Relaxed structures from a DFT study of B on Ge's site at the Lomer edge dislocation in Ge (Fd-3m)

They can include metastable forms and reference structures, such as a clean host or a free molecule. Learned potentials proposed many of the starting structures, and made any amorphous part.

The host alone in the dipole's cell (Ge560), relaxed in r2SCAN:
560
Lattice="19.962 -20.1924 -2.0262 19.9653 20.1924 1.9898 0 0 16.0607" pbc="T T T"
Ge 20.047 -18.036 -0.018
Ge 18.169 -16.55 -0.018
Ge 22.151 -16.591 -0.021
Ge 20.487 -12.272 -0.019
Ge 24.499 -12.271 -0.024
Ge 16.584 -12.212 -0.014
Ge 12.656 -12.087 -0.013
Ge 10.643 -10.764 -0.01
Ge 14.66 -10.765 -0.014
Ge 18.557 -10.794 -0.016
Ge 22.497 -10.821 -0.022
Ge 26.568 -10.847 -0.026
Ge 8.647 -6.772 -0.008
Ge 12.641 -6.772 -0.012
Ge 16.517 -6.609 -0.014
Ge 20.392 -6.492 -0.019
Ge 24.425 -6.451 -0.024
Ge 28.557 -6.306 -0.027
Ge 32.66 -6.306 -0.03
Ge 10.644 -5.475 -0.01
Ge 6.783 -5.264 -0.008
Ge 14.505 -5.265 -0.012
Ge 18.353 -5.057 -0.017
Ge 22.333 -5.034 -0.021
Ge 26.398 -4.956 -0.025
Ge 34.818 -4.956 -0.032
Ge 30.608 -4.774 -0.029
Ge 9.399 -1.311 -0.009
Ge 11.891 -1.312 -0.011
Ge 5.636 -0.822 -0.004
Ge 15.652 -0.821 -0.015
Ge 1.605 -0.746 -0.002
Ge 19.685 -0.746 -0.017
Ge 23.725 -0.693 -0.02
Ge 37.493 -0.692 -0.036
Ge 27.83 -0.554 -0.023
Ge 33.388 -0.553 -0.032
Ge 19.683 -19.444 1.989
Ge 22.333 -15.157 1.987
Ge 18.353 -15.133 1.99
Ge 20.392 -13.699 1.988
Ge 24.423 -13.738 1.984
Ge 16.515 -13.583 1.993
Ge 10.644 -9.427 1.997
Ge 14.66 -9.425 1.994
Ge 18.557 -9.399 1.992
Ge 22.498 -9.369 1.985
Ge 26.569 -9.343 1.982
Ge 30.608 -9.334 1.979
Ge 8.631 -8.103 1.999
Ge 12.656 -8.103 1.996
Ge 16.585 -7.98 1.993
Ge 20.486 -7.92 1.989
Ge 24.499 -7.919 1.984
Ge 28.582 -7.825 1.981
Ge 10.645 -4.174 1.998
Ge 6.871 -3.903 1.999
Ge 14.42 -3.904 1.996
Ge 18.171 -3.64 1.99
Ge 22.153 -3.6 1.987
Ge 26.268 -3.494 1.982
Ge 34.951 -3.494 1.976
Ge 30.61 -3.238 1.979
Ge 8.873 -2.598 1.998
Ge 12.417 -2.6 1.997
Ge 5.193 -2.219 2.003
Ge 16.097 -2.218 1.992
Ge 20.047 -2.154 1.99
Ge 24.068 -2.111 1.987
Ge 37.148 -2.11 1.971
Ge 28.238 -1.969 1.984
Ge 32.979 -1.97 1.975
Ge 8.275 1.971 2.001
Ge 13.016 1.971 1.994
Ge 4.105 2.112 2.005
Ge 17.186 2.113 1.99
Ge 21.207 2.157 1.988
Ge 25.157 2.22 1.985
Ge 36.061 2.221 1.973
Ge 28.836 2.603 1.978
Ge 32.38 2.599 1.98
Ge 10.644 3.24 1.998
Ge 6.302 3.496 2.001
Ge 14.986 3.496 1.994
Ge 19.101 3.602 1.99
Ge 23.083 3.643 1.987
Ge 26.833 3.907 1.982
Ge 34.382 3.905 1.977
Ge 30.609 4.176 1.979
Ge 8.62 7.828 1.999
Ge 12.672 7.828 1.996
Ge 16.754 7.921 1.993
Ge 20.767 7.922 1.988
Ge 24.668 7.982 1.983
Ge 28.597 8.104 1.982
Ge 10.645 9.336 1.998
Ge 14.684 9.345 1.995
Ge 18.755 9.371 1.992
Ge 22.695 9.401 1.985
Ge 26.592 9.427 1.983
Ge 24.737 13.584 1.983
Ge 16.83 13.741 1.993
Ge 20.861 13.702 1.989
Ge 22.9 15.135 1.986
Ge 18.92 15.16 1.99
Ge 20.046 -18.036 3.997
Ge 18.169 -16.55 3.997
Ge 22.151 -16.591 3.994
Ge 20.487 -12.272 3.996
Ge 24.499 -12.271 3.991
Ge 16.584 -12.212 4.001
Ge 12.656 -12.087 4.002
Ge 10.643 -10.764 4.005
Ge 14.66 -10.765 4.001
Ge 18.557 -10.794 3.999
Ge 22.497 -10.821 3.993
Ge 26.568 -10.847 3.99
Ge 8.647 -6.773 4.007
Ge 12.641 -6.772 4.004
Ge 16.517 -6.609 4.001
Ge 20.392 -6.492 3.996
Ge 24.425 -6.452 3.992
Ge 28.557 -6.306 3.988
Ge 32.661 -6.306 3.985
Ge 10.643 -5.475 4.005
Ge 6.783 -5.265 4.007
Ge 14.506 -5.266 4.003
Ge 18.353 -5.057 3.998
Ge 22.332 -5.034 3.995
Ge 26.398 -4.956 3.99
Ge 34.818 -4.956 3.983
Ge 30.608 -4.774 3.987
Ge 9.399 -1.311 4.005
Ge 11.892 -1.311 4.005
Ge 5.637 -0.822 4.011
Ge 15.653 -0.821 4
Ge 1.605 -0.746 4.013
Ge 19.685 -0.746 3.998
Ge 23.726 -0.693 3.995
Ge 37.492 -0.692 3.979
Ge 27.829 -0.553 3.991
Ge 33.388 -0.554 3.983
Ge 7.865 0.555 4.008
Ge 13.424 0.556 4.002
Ge 3.761 0.694 4.013
Ge 17.528 0.696 3.998
Ge 21.569 0.749 3.995
Ge 25.6 0.824 3.993
Ge 35.616 0.824 3.981
Ge 29.361 1.314 3.985
Ge 31.853 1.311 3.987
Ge 10.646 4.776 4.006
Ge 6.435 4.958 4.009
Ge 14.856 4.958 4.002
Ge 18.921 5.036 3.998
Ge 22.9 5.06 3.994
Ge 26.747 5.267 3.99
Ge 34.469 5.266 3.984
Ge 30.609 5.476 3.987
Ge 8.593 6.309 4.006
Ge 12.697 6.309 4.004
Ge 16.828 6.454 4.001
Ge 20.861 6.494 3.996
Ge 24.736 6.612 3.991
Ge 28.611 6.774 3.989
Ge 32.606 6.775 3.985
Ge 14.685 10.85 4.003
Ge 18.756 10.824 3.999
Ge 22.696 10.796 3.993
Ge 26.593 10.767 3.99
Ge 24.668 12.214 3.991
Ge 16.754 12.274 4.001
Ge 20.766 12.274 3.995
Ge 12.671 12.367 4.004
Ge 19.102 16.594 3.998
Ge 23.084 16.552 3.995
Ge 21.207 18.038 3.995
Ge 19.683 -19.444 6.005
Ge 22.333 -15.157 6.002
Ge 18.352 -15.133 6.005
Ge 20.391 -13.699 6.003
Ge 24.423 -13.738 5.999
Ge 16.515 -13.583 6.009
Ge 10.644 -9.428 6.013
Ge 14.661 -9.425 6.009
Ge 18.557 -9.399 6.007
Ge 22.498 -9.369 6.001
Ge 26.569 -9.343 5.997
Ge 30.608 -9.334 5.994
Ge 8.631 -8.103 6.014
Ge 12.656 -8.103 6.011
Ge 16.585 -7.98 6.008
Ge 20.486 -7.92 6.004
Ge 24.499 -7.919 5.999
Ge 28.582 -7.826 5.996
Ge 10.644 -4.174 6.013
Ge 6.871 -3.903 6.015
Ge 14.42 -3.904 6.011
Ge 18.171 -3.64 6.005
Ge 22.153 -3.6 6.002
Ge 26.268 -3.493 5.997
Ge 34.95 -3.493 5.991
Ge 30.61 -3.238 5.995
Ge 8.873 -2.598 6.013
Ge 12.417 -2.601 6.012
Ge 5.192 -2.219 6.018
Ge 16.097 -2.219 6.007
Ge 20.047 -2.154 6.005
Ge 24.068 -2.111 6.002
Ge 37.148 -2.11 5.986
Ge 28.238 -1.968 5.999
Ge 32.979 -1.968 5.991
Ge 8.274 1.971 6.016
Ge 13.016 1.972 6.01
Ge 4.105 2.112 6.02
Ge 17.186 2.113 6.006
Ge 21.207 2.157 6.003
Ge 25.157 2.221 6
Ge 36.061 2.221 5.989
Ge 28.836 2.602 5.993
Ge 32.38 2.599 5.995
Ge 10.643 3.24 6.013
Ge 6.303 3.496 6.016
Ge 14.986 3.496 6.01
Ge 19.101 3.602 6.006
Ge 23.083 3.643 6.003
Ge 26.833 3.907 5.997
Ge 34.382 3.905 5.992
Ge 30.609 4.175 5.994
Ge 8.62 7.827 6.014
Ge 12.672 7.828 6.012
Ge 16.754 7.921 6.008
Ge 20.767 7.922 6.003
Ge 24.668 7.982 5.999
Ge 28.597 8.104 5.997
Ge 10.645 9.336 6.013
Ge 14.684 9.345 6.01
Ge 18.755 9.371 6.006
Ge 22.695 9.401 6
Ge 26.592 9.427 5.998
Ge 24.737 13.585 5.999
Ge 16.83 13.741 6.009
Ge 20.861 13.701 6.004
Ge 22.9 15.135 6.002
Ge 18.92 15.16 6.005
Ge 20.046 -18.036 8.012
Ge 18.169 -16.55 8.012
Ge 22.151 -16.591 8.009
Ge 20.487 -12.272 8.011
Ge 24.499 -12.271 8.007
Ge 16.584 -12.212 8.016
Ge 12.656 -12.087 8.018
Ge 10.643 -10.764 8.02
Ge 14.66 -10.765 8.017
Ge 18.557 -10.794 8.014
Ge 22.496 -10.821 8.008
Ge 26.568 -10.847 8.005
Ge 8.647 -6.773 8.022
Ge 12.641 -6.772 8.018
Ge 16.517 -6.609 8.016
Ge 20.392 -6.492 8.011
Ge 24.426 -6.452 8.006
Ge 28.557 -6.306 8.003
Ge 32.66 -6.306 8.001
Ge 10.643 -5.475 8.02
Ge 6.783 -5.265 8.022
Ge 14.506 -5.266 8.018
Ge 18.353 -5.058 8.013
Ge 22.333 -5.034 8.01
Ge 26.398 -4.956 8.005
Ge 34.818 -4.957 7.998
Ge 30.608 -4.773 8.002
Ge 9.4 -1.311 8.021
Ge 11.892 -1.312 8.02
Ge 5.636 -0.822 8.026
Ge 15.652 -0.821 8.015
Ge 1.605 -0.746 8.028
Ge 19.685 -0.746 8.013
Ge 23.725 -0.693 8.01
Ge 37.492 -0.692 7.994
Ge 27.829 -0.554 8.007
Ge 33.388 -0.553 7.998
Ge 7.865 0.555 8.024
Ge 13.424 0.556 8.017
Ge 3.761 0.694 8.027
Ge 17.528 0.695 8.013
Ge 21.569 0.749 8.01
Ge 25.6 0.823 8.008
Ge 35.617 0.824 7.996
Ge 29.361 1.313 8.001
Ge 31.853 1.312 8.003
Ge 10.645 4.776 8.021
Ge 6.435 4.958 8.024
Ge 14.856 4.959 8.017
Ge 18.921 5.036 8.013
Ge 22.9 5.06 8.01
Ge 26.746 5.268 8.005
Ge 34.469 5.266 8
Ge 30.609 5.476 8.002
Ge 8.593 6.309 8.022
Ge 12.696 6.309 8.019
Ge 16.828 6.454 8.016
Ge 20.861 6.495 8.012
Ge 24.735 6.612 8.006
Ge 28.611 6.774 8.005
Ge 32.605 6.775 8
Ge 18.756 10.823 8.014
Ge 22.696 10.796 8.008
Ge 26.593 10.767 8.006
Ge 14.685 10.85 8.018
Ge 24.668 12.214 8.006
Ge 16.754 12.273 8.016
Ge 20.766 12.274 8.011
Ge 12.671 12.367 8.019
Ge 19.102 16.594 8.013
Ge 23.084 16.552 8.01
Ge 21.207 18.038 8.01
Ge 19.683 -19.444 10.02
Ge 22.332 -15.157 10.017
Ge 18.353 -15.133 10.021
Ge 20.392 -13.699 10.018
Ge 24.423 -13.738 10.014
Ge 16.515 -13.583 10.024
Ge 10.644 -9.427 10.028
Ge 14.66 -9.425 10.024
Ge 18.558 -9.399 10.022
Ge 22.498 -9.368 10.016
Ge 26.569 -9.343 10.012
Ge 30.608 -9.334 10.01
Ge 8.631 -8.104 10.029
Ge 12.656 -8.103 10.026
Ge 16.585 -7.98 10.023
Ge 20.486 -7.92 10.019
Ge 24.499 -7.919 10.014
Ge 28.582 -7.826 10.011
Ge 10.645 -4.174 10.028
Ge 6.871 -3.903 10.03
Ge 14.42 -3.905 10.026
Ge 18.171 -3.64 10.02
Ge 22.153 -3.6 10.017
Ge 26.268 -3.494 10.013
Ge 34.951 -3.494 10.006
Ge 30.609 -3.237 10.01
Ge 8.873 -2.598 10.028
Ge 12.417 -2.601 10.027
Ge 5.192 -2.219 10.033
Ge 16.096 -2.219 10.023
Ge 20.047 -2.154 10.02
Ge 24.068 -2.111 10.018
Ge 37.148 -2.11 10.002
Ge 28.237 -1.969 10.014
Ge 32.98 -1.969 10.005
Ge 8.274 1.971 10.031
Ge 13.016 1.971 10.025
Ge 4.105 2.112 10.036
Ge 17.186 2.113 10.021
Ge 21.207 2.157 10.018
Ge 25.157 2.221 10.015
Ge 36.061 2.221 10.004
Ge 28.836 2.603 10.008
Ge 32.38 2.599 10.01
Ge 10.644 3.239 10.028
Ge 6.302 3.496 10.032
Ge 14.986 3.496 10.025
Ge 19.101 3.602 10.021
Ge 23.083 3.643 10.018
Ge 26.833 3.907 10.012
Ge 34.382 3.905 10.007
Ge 30.609 4.176 10.01
Ge 8.62 7.828 10.029
Ge 12.672 7.828 10.027
Ge 16.754 7.921 10.024
Ge 20.767 7.922 10.019
Ge 24.668 7.982 10.014
Ge 28.597 8.104 10.012
Ge 10.645 9.336 10.028
Ge 14.684 9.345 10.025
Ge 18.755 9.371 10.022
Ge 22.695 9.401 10.016
Ge 26.592 9.427 10.013
Ge 24.737 13.585 10.014
Ge 16.83 13.74 10.023
Ge 20.861 13.702 10.019
Ge 22.9 15.135 10.017
Ge 18.92 15.16 10.02
Ge 20.047 -18.036 12.027
Ge 18.169 -16.55 12.027
Ge 22.151 -16.591 12.024
Ge 20.487 -12.271 12.027
Ge 24.499 -12.271 12.022
Ge 16.584 -12.212 12.031
Ge 12.656 -12.087 12.033
Ge 10.643 -10.763 12.035
Ge 14.66 -10.765 12.032
Ge 18.557 -10.794 12.03
Ge 22.497 -10.821 12.023
Ge 26.568 -10.848 12.02
Ge 8.647 -6.773 12.037
Ge 12.641 -6.772 12.034
Ge 16.518 -6.609 12.031
Ge 20.392 -6.492 12.026
Ge 24.425 -6.452 12.022
Ge 28.557 -6.306 12.019
Ge 32.661 -6.307 12.016
Ge 10.643 -5.475 12.036
Ge 6.783 -5.264 12.037
Ge 14.506 -5.266 12.034
Ge 18.353 -5.057 12.028
Ge 22.333 -5.034 12.025
Ge 26.398 -4.956 12.021
Ge 34.818 -4.956 12.014
Ge 30.608 -4.774 12.016
Ge 9.399 -1.311 12.036
Ge 11.891 -1.311 12.035
Ge 5.637 -0.822 12.041
Ge 15.653 -0.821 12.03
Ge 1.605 -0.746 12.043
Ge 19.685 -0.746 12.028
Ge 23.726 -0.694 12.025
Ge 37.492 -0.692 12.009
Ge 27.829 -0.553 12.022
Ge 33.388 -0.553 12.013
Ge 7.865 0.555 12.039
Ge 13.424 0.556 12.032
Ge 3.761 0.694 12.043
Ge 17.528 0.696 12.028
Ge 21.569 0.748 12.025
Ge 25.6 0.824 12.024
Ge 35.616 0.824 12.011
Ge 29.361 1.314 12.016
Ge 31.853 1.312 12.017
Ge 10.645 4.776 12.036
Ge 6.435 4.958 12.04
Ge 14.855 4.958 12.032
Ge 18.92 5.036 12.028
Ge 22.9 5.06 12.025
Ge 26.746 5.267 12.02
Ge 34.469 5.266 12.015
Ge 30.609 5.477 12.018
Ge 8.593 6.309 12.037
Ge 12.696 6.308 12.034
Ge 16.828 6.454 12.031
Ge 20.861 6.494 12.027
Ge 24.735 6.612 12.021
Ge 28.611 6.774 12.02
Ge 32.605 6.775 12.015
Ge 14.685 10.849 12.033
Ge 18.756 10.824 12.029
Ge 22.696 10.796 12.023
Ge 26.593 10.767 12.021
Ge 24.668 12.214 12.021
Ge 16.754 12.274 12.031
Ge 20.766 12.274 12.026
Ge 12.672 12.367 12.034
Ge 19.102 16.594 12.028
Ge 23.084 16.552 12.025
Ge 21.207 18.038 12.025
Ge 19.683 -19.444 14.035
Ge 22.333 -15.157 14.032
Ge 18.353 -15.133 14.035
Ge 20.391 -13.699 14.033
Ge 24.423 -13.738 14.029
Ge 16.515 -13.583 14.039
Ge 10.644 -9.427 14.043
Ge 14.661 -9.425 14.039
Ge 18.557 -9.399 14.037
Ge 22.498 -9.369 14.031
Ge 26.569 -9.343 14.027
Ge 30.608 -9.334 14.025
Ge 8.631 -8.103 14.045
Ge 12.656 -8.103 14.041
Ge 16.585 -7.98 14.039
Ge 20.486 -7.92 14.034
Ge 24.499 -7.919 14.03
Ge 28.582 -7.826 14.026
Ge 10.644 -4.174 14.043
Ge 6.871 -3.903 14.045
Ge 14.42 -3.905 14.041
Ge 18.171 -3.64 14.036
Ge 22.153 -3.6 14.032
Ge 26.268 -3.493 14.028
Ge 34.951 -3.493 14.022
Ge 30.61 -3.238 14.024
Ge 8.873 -2.598 14.044
Ge 12.417 -2.601 14.042
Ge 5.193 -2.219 14.048
Ge 16.096 -2.219 14.038
Ge 20.047 -2.154 14.035
Ge 24.068 -2.111 14.033
Ge 37.149 -2.11 14.017
Ge 28.238 -1.968 14.029
Ge 32.979 -1.969 14.021
Ge 8.275 1.971 14.046
Ge 13.016 1.971 14.04
Ge 17.186 2.113 14.036
Ge 21.207 2.157 14.033
Ge 25.156 2.221 14.031
Ge 36.061 2.221 14.019
Ge 28.836 2.603 14.024
Ge 32.38 2.599 14.025
Ge 10.644 3.24 14.043
Ge 6.303 3.496 14.047
Ge 14.986 3.496 14.04
Ge 19.101 3.602 14.036
Ge 23.083 3.643 14.033
Ge 26.833 3.906 14.028
Ge 34.382 3.905 14.023
Ge 30.609 4.175 14.025
Ge 8.62 7.828 14.045
Ge 12.671 7.828 14.042
Ge 16.754 7.922 14.039
Ge 20.767 7.922 14.034
Ge 24.668 7.982 14.029
Ge 28.597 8.104 14.027
Ge 10.645 9.336 14.043
Ge 14.684 9.345 14.041
Ge 18.755 9.371 14.037
Ge 22.695 9.401 14.03
Ge 26.592 9.427 14.029
Ge 24.737 13.585 14.029
Ge 16.83 13.741 14.039
Ge 20.861 13.702 14.034
Ge 22.9 15.135 14.032
Ge 18.92 15.16 14.035
Ge 4.105 2.112 14.05
Ge 13.423 0.555 16.047
Ge 17.528 0.695 16.044
Ge 21.568 0.749 16.04
Ge 25.6 0.823 16.038
Ge 35.617 0.824 16.026
Ge 29.361 1.314 16.031
Ge 31.853 1.313 16.033
Ge 14.856 4.959 16.047
Ge 18.921 5.036 16.043
Ge 22.9 5.06 16.04
Ge 26.747 5.268 16.035
Ge 34.469 5.266 16.03
Ge 30.609 5.476 16.032
Ge 12.696 6.309 16.049
Ge 16.828 6.454 16.046
Ge 20.861 6.495 16.042
Ge 24.735 6.612 16.036
Ge 28.611 6.774 16.035
Ge 32.605 6.775 16.03
Ge 14.685 10.85 16.048
Ge 18.756 10.824 16.045
Ge 22.696 10.796 16.038
Ge 26.593 10.767 16.036
Ge 24.668 12.214 16.037
Ge 16.754 12.274 16.046
Ge 20.766 12.274 16.041
Ge 12.671 12.367 16.05
Ge 19.102 16.594 16.043
Ge 23.084 16.553 16.04
Ge 21.207 18.038 16.04
Ge 7.865 0.555 16.054
Ge 3.761 0.694 16.058
Ge 10.645 4.776 16.052
Ge 6.435 4.958 16.055
Ge 8.593 6.309 16.052
